Relaxed structures: Zn0.125Cd0.875Te/Zn0.75Cd0.25Te on Zn0.25Cd0.75Te(001)

Each layer is strained to the substrate's lattice, and an alloy is one quasirandom cell.

Bulk Zn0.75Cd0.25Te, strained in its (001) plane (4 Cd, 16 Te and 12 Zn atoms), relaxed in r2SCAN+rVV10:
32
Lattice="9.0764 0 0 0 9.0764 0 0 0 11.8407" pbc="T T T"
Zn 0.021 4.56 0.776
Cd 4.528 4.561 0.758
Zn 0.017 9.056 0.777
Zn 4.519 9.053 0.76
Te 2.258 9.062 2.223
Te 6.819 9.075 2.192
Te 2.165 4.545 2.305
Te 6.92 4.536 2.276
Zn 2.212 2.245 3.676
Zn 6.867 2.247 3.67
Zn 2.22 6.826 3.671
Zn 6.874 6.826 3.663
Te 4.539 2.27 4.998
Te 4.539 6.805 4.971
Te 0.001 2.258 5.204
Te 0.019 6.818 5.174
Zn 0.023 4.556 6.642
Cd 4.512 4.552 6.645
Zn 0.02 9.059 6.63
Cd 4.51 9.062 6.637
Te 6.907 4.645 8.144
Te 6.915 8.978 8.114
Te 2.151 0.001 8.201
Te 2.166 4.537 8.233
Cd 6.851 2.259 9.649
Zn 2.215 6.825 9.649
Zn 2.203 2.251 9.651
Zn 6.864 6.829 9.65
Te 4.54 6.908 11.012
Te 4.429 2.166 11.098
Te 0.092 2.271 11.244
Te 0.002 6.809 11.159

A superlattice of the two layers (25 Cd, 48 Te and 23 Zn atoms), relaxed in r2SCAN:
96
Lattice="9.0764 0 0 0 9.0764 0 0 0 37.3956" pbc="T T T"
Cd 4.576 0.028 0.832
Zn 9.044 0.031 0.844
Cd 4.58 4.509 0.812
Cd 9.038 4.516 0.798
Te 2.172 0.008 2.33
Te 6.908 0.108 2.449
Te 2.27 4.534 2.411
Te 6.812 4.424 2.532
Cd 2.254 6.834 4.031
Cd 6.821 6.828 4.034
Cd 2.263 2.246 4.051
Zn 6.833 2.245 4.06
Te 4.646 2.254 5.594
Te 8.983 2.267 5.622
Te 0.003 6.805 5.713
Te 4.535 6.81 5.686
Cd 4.553 0.023 7.329
Cd 9.063 0.025 7.336
Cd 4.555 4.505 7.33
Cd 9.064 4.509 7.342
Te 2.27 0.005 8.991
Te 2.266 4.533 9.01
Te 6.814 4.538 9.035
Te 6.807 9.075 9.015
Cd 2.243 2.258 10.684
Cd 6.832 2.257 10.692
Cd 2.24 6.819 10.698
Cd 6.83 6.818 10.701
Te 4.538 2.274 12.315
Te 4.544 6.8 12.346
Te 0 2.184 12.4
Te 9.063 6.904 12.432
Cd 4.567 0.015 13.996
Zn 9.055 0.025 13.95
Cd 4.571 4.521 14.008
Cd 9.052 4.528 13.996
Te 2.151 0.007 15.476
Te 6.933 0.104 15.569
Te 2.272 4.539 15.63
Te 6.813 4.429 15.724
Cd 2.239 2.22 17.231
Zn 6.859 2.216 17.218
Cd 2.227 6.864 17.211
Cd 6.85 6.855 17.19
Te 4.653 2.135 18.722
Te 8.979 2.259 18.832
Te 4.545 6.937 18.822
Te 9.07 6.81 18.93
Zn 4.565 0.025 20.344
Zn 9.059 0.021 20.313
Cd 4.56 4.507 20.284
Zn 9.054 4.514 20.305
Te 2.252 0.036 21.743
Te 6.835 0.011 21.807
Te 2.161 4.504 21.803
Te 6.917 4.526 21.867
Zn 2.218 6.823 23.172
Zn 6.877 6.823 23.25
Zn 2.21 2.253 23.262
Zn 6.874 2.252 23.283
Te 4.518 6.804 24.533
Te 4.533 2.271 24.599
Te 0.041 6.817 24.74
Te 0.011 2.261 24.808
Zn 0.029 4.566 26.239
Cd 4.501 4.562 26.24
Zn 0.027 9.051 26.228
Cd 4.5 9.051 26.234
Te 6.907 4.648 27.742
Te 6.914 8.974 27.72
Te 2.163 4.538 27.845
Te 2.15 9.075 27.821
Zn 2.196 2.253 29.282
Cd 6.853 2.262 29.269
Zn 2.211 6.82 29.276
Zn 6.867 6.824 29.272
Te 4.537 6.896 30.634
Te 4.426 2.18 30.731
Te 0.003 6.802 30.795
Te 0.092 2.277 30.89
Zn 4.51 9.047 32.211
Zn 0.025 4.568 32.286
Cd 4.514 4.57 32.26
Zn 0.023 9.049 32.26
Te 6.797 9.064 33.642
Te 2.275 9.042 33.71
Te 6.913 4.548 33.781
Te 2.162 4.566 33.848
Zn 6.839 2.223 35.125
Zn 2.235 2.224 35.168
Zn 2.236 6.849 35.25
Zn 6.839 6.851 35.167
Te 4.551 2.261 36.507
Te 9.061 2.145 36.626
Te 4.568 6.814 36.578
Te 9.04 6.933 36.694
